Relaxed structures from a DFT study of these cases:
- bulk wurtzite Al0.67Sc0.33N; ordered alloy with zigzag chains of the rarer cation, stress-free
- bulk rock-salt TiN; stress-free
- a shorted capacitor of wurtzite Al0.67Sc0.33N (0001) between Ti-ended TiN(111) electrodes; 6 cation planes thick, ordered alloy with zigzag chains of the rarer cation, rock-salt TiN strained to fit the film, abrupt single-domain model

They can include metastable forms, forms that only their symmetry keeps from distorting, and reference structures, such as a clean host or a free molecule. Many lattices were held, and may come from another functional. Learned potentials proposed many of the starting structures, and made any amorphous part.

A periodic stack of film and electrode (12 Al, 30 N, 6 Sc and 16 Ti atoms), relaxed in r2SCAN+rVV10 with its third lattice vector free:
64
Lattice="5.6364 0 0 -2.8182 4.9051 0 0.1882 0.0145 25.0226" pbc="T T T"
N 2.955 1.837 1.753
N 0.138 3.068 1.756
N 2.674 4.904 2.06
Sc -0.844 4.905 2.274
Al -0.932 1.687 2.452
Al 1.887 3.216 2.453
N 4.621 1.794 4.304
N 1.804 3.109 4.305
N -0.757 4.904 4.416
Sc 2.79 4.904 4.817
Al 2.845 1.667 4.925
Al 0.027 3.236 4.924
N 2.915 1.77 6.789
N 0.097 3.133 6.788
N 2.696 4.904 6.963
Al 4.697 1.683 7.41
Al 1.879 3.22 7.411
Sc -0.857 4.904 7.377
N 4.615 1.792 9.279
N 1.797 3.111 9.279
N -0.77 4.904 9.502
Sc 2.755 4.905 9.819
Al 2.848 1.689 9.932
Al 0.03 3.214 9.931
N 2.922 1.808 11.809
N 0.103 3.097 11.809
N 2.626 4.907 11.891
Al 4.699 1.654 12.43
Al 1.882 3.252 12.427
Sc -0.901 4.905 12.374
Ti 1.972 4.899 14.94
Ti 3.328 2.432 14.985
Ti 0.52 2.472 14.986
Ti -0.876 4.903 15.148
N 0.518 0.831 16.211
N 3.37 0.817 16.211
N -0.891 3.254 16.216
N 1.935 3.274 16.202
Ti 4.756 1.637 17.448
Ti 1.938 1.643 17.454
Ti 0.535 4.087 17.452
Ti 3.34 4.091 17.454
N 0.528 2.456 18.748
N -0.883 4.909 18.735
N 3.344 2.454 18.753
N 1.937 4.907 18.753
Ti 0.532 0.817 20.041
Ti 3.336 0.808 20.039
Ti -0.881 3.281 20.038
Ti 1.929 3.269 20.036
N 4.743 1.639 21.247
N 1.951 1.631 21.289
N 0.513 4.079 21.285
N 3.343 4.12 21.263
Ti 1.923 4.916 22.442
Ti 0.517 2.43 22.455
Ti 3.356 2.52 22.459
Ti -0.872 4.907 22.529
N 4.733 1.799 24.105
N 1.907 3.127 24.078
N -0.651 4.916 24.711
Al 2.982 1.674 24.933
Al 0.158 3.249 24.939
Sc 2.918 4.916 24.948
